Relaxed structures: Fm-3m LiCl(100) on P63/mmc MoTe2(0001)

6 cells of LiCl(100) on 7 of MoTe2(0001), with [011] along [11-20]; the film is strained by +3.4% and −4.9% in the plane and +1.0% along its normal. The learned potential PET-MAD placed the film on the substrate, for up to three pairs of terminations. DFT then relaxed up to 6 Å on each side of the interface, with the rest of the substrate held and the rest of the film rigid, and the same atoms of each slab alone.

The interface (48 Cl, 48 Li, 28 Mo and 56 Te atoms), relaxed in r2SCAN+rVV10:
180
Lattice="3.5458 0 0 -1.7729 21.4954 0 0 0 60.48" pbc="T T F"
Te 1.768 1.024 7.071
Te -0.005 4.094 7.071
Te 1.768 7.165 7.071
Te -0.005 10.236 7.071
Te 1.768 13.307 7.071
Te -0.005 16.378 7.071
Te 1.768 19.448 7.071
Mo -0.007 2.048 8.861
Mo 1.766 5.119 8.861
Mo -0.007 8.19 8.861
Mo 1.766 11.26 8.861
Mo -0.007 14.331 8.861
Mo 1.766 17.402 8.861
Mo -0.007 20.473 8.861
Te 1.767 1.024 10.654
Te -0.006 4.094 10.654
Te 1.767 7.165 10.654
Te -0.006 10.236 10.654
Te 1.767 13.307 10.654
Te -0.006 16.377 10.654
Te 1.767 19.448 10.654
Te 0 2.047 14.132
Te 1.773 5.118 14.132
Te 0 8.189 14.132
Te 1.773 11.259 14.132
Te 0 14.33 14.132
Te 1.773 17.401 14.132
Te 0 20.472 14.132
Mo 1.773 1.024 15.928
Mo 0 4.094 15.928
Mo 1.773 7.165 15.928
Mo 0 10.236 15.928
Mo 1.773 13.307 15.928
Mo 0 16.377 15.928
Mo 1.773 19.448 15.928
Te 0 2.047 17.723
Te 1.773 5.118 17.723
Te 0 8.189 17.723
Te 1.773 11.259 17.723
Te 0 14.33 17.723
Te 1.773 17.401 17.723
Te 0 20.472 17.723
Te 1.773 1.024 21.252
Te 0 4.094 21.252
Te 1.773 7.165 21.252
Te 0 10.236 21.252
Te 1.773 13.307 21.252
Te 0 16.377 21.252
Te 1.773 19.448 21.252
Mo 0 2.047 23.047
Mo 1.773 5.118 23.047
Mo 0 8.189 23.047
Mo 1.773 11.259 23.047
Mo 0 14.33 23.047
Mo 1.773 17.401 23.047
Mo 0 20.472 23.047
Te 1.773 1.024 24.843
Te 0 4.094 24.843
Te 1.773 7.165 24.843
Te 0 10.236 24.843
Te 1.773 13.307 24.843
Te 0 16.377 24.843
Te 1.773 19.448 24.843
Te 1.784 17.41 28.235
Te 0.015 2.078 28.325
Te 1.785 11.241 28.33
Te 0.021 14.32 28.264
Te 0.021 20.504 28.261
Te 1.79 5.136 28.377
Te 0.018 8.183 28.381
Mo 0.01 16.388 30.028
Mo 1.795 19.45 30.033
Mo 1.788 1.023 30.099
Mo 0.011 10.251 30.145
Mo 1.795 13.326 30.073
Mo 0.017 4.092 30.157
Mo 1.792 7.175 30.185
Te 1.778 17.404 31.818
Te 0.026 20.437 31.84
Te 0.013 2.009 31.915
Te 1.782 11.321 31.909
Te 0.027 14.373 31.85
Te 1.79 5.108 31.954
Te 0.02 8.221 31.971
Cl 1.591 3.124 35.417
Cl 1.885 6.696 35.435
Cl -1.132 13.826 35.431
Cl -0.731 17.452 35.441
Cl 2.174 10.252 35.461
Cl -0.509 21.035 35.467
Li 3.228 1.353 35.584
Li -0.026 4.918 35.6
Li 0.253 8.472 35.576
Li 0.533 12.045 35.605
Li 0.816 15.621 35.601
Li 1.146 19.239 35.61
Cl 3.206 1.33 38.043
Li 1.582 3.112 37.998
Cl -0.041 4.901 38.04
Li 1.885 6.697 38
Cl 0.252 8.474 38.047
Li 2.164 10.258 38.003
Cl 0.536 12.058 38.047
Li -1.094 13.843 38.002
Cl 0.838 15.639 38.04
Li -0.767 17.447 37.992
Cl 1.142 19.23 38.05
Li -0.485 21.032 37.997
Li 3.205 1.315 40.597
Cl 1.58 3.106 40.597
Li -0.045 4.897 40.597
Cl 1.876 6.688 40.597
Li 0.25 8.48 40.597
Cl 2.171 10.271 40.597
Li 0.546 12.062 40.597
Cl -1.079 13.854 40.597
Li 0.841 15.645 40.597
Cl -0.784 17.436 40.597
Li 1.137 19.227 40.597
Cl -0.488 21.019 40.597
Cl 3.205 1.315 43.165
Li 1.58 3.106 43.165
Cl -0.045 4.897 43.165
Li 1.876 6.688 43.165
Cl 0.25 8.48 43.165
Li 2.171 10.271 43.165
Cl 0.546 12.062 43.165
Li -1.079 13.854 43.165
Cl 0.841 15.645 43.165
Li -0.784 17.436 43.165
Cl 1.137 19.227 43.165
Li -0.488 21.019 43.165
Li 3.205 1.315 45.733
Cl 1.58 3.106 45.733
Li -0.045 4.897 45.733
Cl 1.876 6.688 45.733
Li 0.25 8.48 45.733
Cl 2.171 10.271 45.733
Li 0.546 12.062 45.733
Cl -1.079 13.854 45.733
Li 0.841 15.645 45.733
Cl -0.784 17.436 45.733
Li 1.137 19.227 45.733
Cl -0.488 21.019 45.733
Cl 3.205 1.315 48.3
Li 1.58 3.106 48.3
Cl -0.045 4.897 48.3
Li 1.876 6.688 48.3
Cl 0.25 8.48 48.3
Li 2.171 10.271 48.3
Cl 0.546 12.062 48.3
Li -1.079 13.854 48.3
Cl 0.841 15.645 48.3
Li -0.784 17.436 48.3
Cl 1.137 19.227 48.3
Li -0.488 21.019 48.3
Cl 1.578 3.102 50.839
Cl 1.873 6.684 50.839
Cl 2.169 10.267 50.839
Cl -1.081 13.849 50.839
Cl -0.786 17.432 50.839
Cl -0.49 21.015 50.839
Li 3.219 1.326 50.906
Li -0.032 4.909 50.906
Li 0.264 8.491 50.906
Li 0.559 12.074 50.906
Li 0.855 15.656 50.906
Li 1.15 19.239 50.906
Li 1.585 3.11 53.278
Li 1.88 6.692 53.278
Li 2.175 10.275 53.278
Li -1.075 13.857 53.278
Li -0.779 17.44 53.278
Li -0.484 21.023 53.278
Cl 3.207 1.313 53.465
Cl -0.044 4.895 53.465
Cl 0.252 8.478 53.465
Cl 0.547 12.06 53.465
Cl 0.843 15.643 53.465
Cl 1.138 19.226 53.465

The strained slab of Fm-3m LiCl(100) alone (48 Cl and 48 Li atoms), relaxed in r2SCAN+rVV10:
96
Lattice="3.5458 0 0 -1.7729 21.4954 0 0 0 32" pbc="T T F"
Cl 1.577 3.097 6.982
Cl 1.878 6.68 6.984
Cl 2.172 10.265 6.981
Cl -1.085 13.848 6.983
Cl -0.776 17.432 6.983
Cl -0.502 21.01 6.983
Li 3.243 1.341 7.174
Li -0.017 4.913 7.181
Li 0.266 8.489 7.178
Li 0.557 12.073 7.179
Li 0.825 15.636 7.181
Li 1.145 19.234 7.171
Li 1.58 3.102 9.536
Li 1.884 6.693 9.535
Li 2.174 10.273 9.534
Li -1.084 13.854 9.543
Li -0.774 17.442 9.517
Li -0.491 21.015 9.519
Cl 3.203 1.309 9.609
Cl -0.043 4.894 9.614
Cl 0.253 8.477 9.609
Cl 0.544 12.057 9.61
Cl 0.839 15.639 9.612
Cl 1.136 19.224 9.612
Li 3.206 1.312 12.151
Cl 1.581 3.104 12.151
Li -0.045 4.895 12.151
Cl 1.876 6.686 12.151
Li 0.251 8.478 12.151
Cl 2.171 10.269 12.151
Li 0.546 12.06 12.151
Cl -1.079 13.851 12.151
Li 0.842 15.643 12.151
Cl -0.783 17.434 12.151
Li 1.137 19.225 12.151
Cl -0.488 21.017 12.151
Cl 3.206 1.312 14.719
Li 1.581 3.104 14.719
Cl -0.045 4.895 14.719
Li 1.876 6.686 14.719
Cl 0.251 8.478 14.719
Li 2.171 10.269 14.719
Cl 0.546 12.06 14.719
Li -1.079 13.851 14.719
Cl 0.842 15.643 14.719
Li -0.783 17.434 14.719
Cl 1.137 19.225 14.719
Li -0.488 21.017 14.719
Li 3.206 1.312 17.286
Cl 1.581 3.104 17.286
Li -0.045 4.895 17.286
Cl 1.876 6.686 17.286
Li 0.251 8.478 17.286
Cl 2.171 10.269 17.286
Li 0.546 12.06 17.286
Cl -1.079 13.851 17.286
Li 0.842 15.643 17.286
Cl -0.783 17.434 17.286
Li 1.137 19.225 17.286
Cl -0.488 21.017 17.286
Cl 3.206 1.312 19.854
Li 1.581 3.104 19.854
Cl -0.045 4.895 19.854
Li 1.876 6.686 19.854
Cl 0.251 8.478 19.854
Li 2.171 10.269 19.854
Cl 0.546 12.06 19.854
Li -1.079 13.851 19.854
Cl 0.842 15.643 19.854
Li -0.783 17.434 19.854
Cl 1.137 19.225 19.854
Li -0.488 21.017 19.854
Cl 1.578 3.1 22.392
Cl 1.874 6.682 22.392
Cl 2.169 10.265 22.392
Cl -1.081 13.847 22.392
Cl -0.786 17.43 22.392
Cl -0.49 21.012 22.392
Li 3.219 1.324 22.46
Li -0.031 4.906 22.46
Li 0.264 8.489 22.46
Li 0.559 12.072 22.46
Li 0.855 15.654 22.46
Li 1.15 19.237 22.46
Li 1.585 3.108 24.831
Li 1.88 6.69 24.831
Li 2.176 10.273 24.831
Li -1.075 13.855 24.831
Li -0.779 17.438 24.831
Li -0.484 21.02 24.831
Cl 3.207 1.311 25.019
Cl -0.043 4.893 25.019
Cl 0.252 8.476 25.019
Cl 0.548 12.058 25.019
Cl 0.843 15.641 25.019
Cl 1.139 19.223 25.019
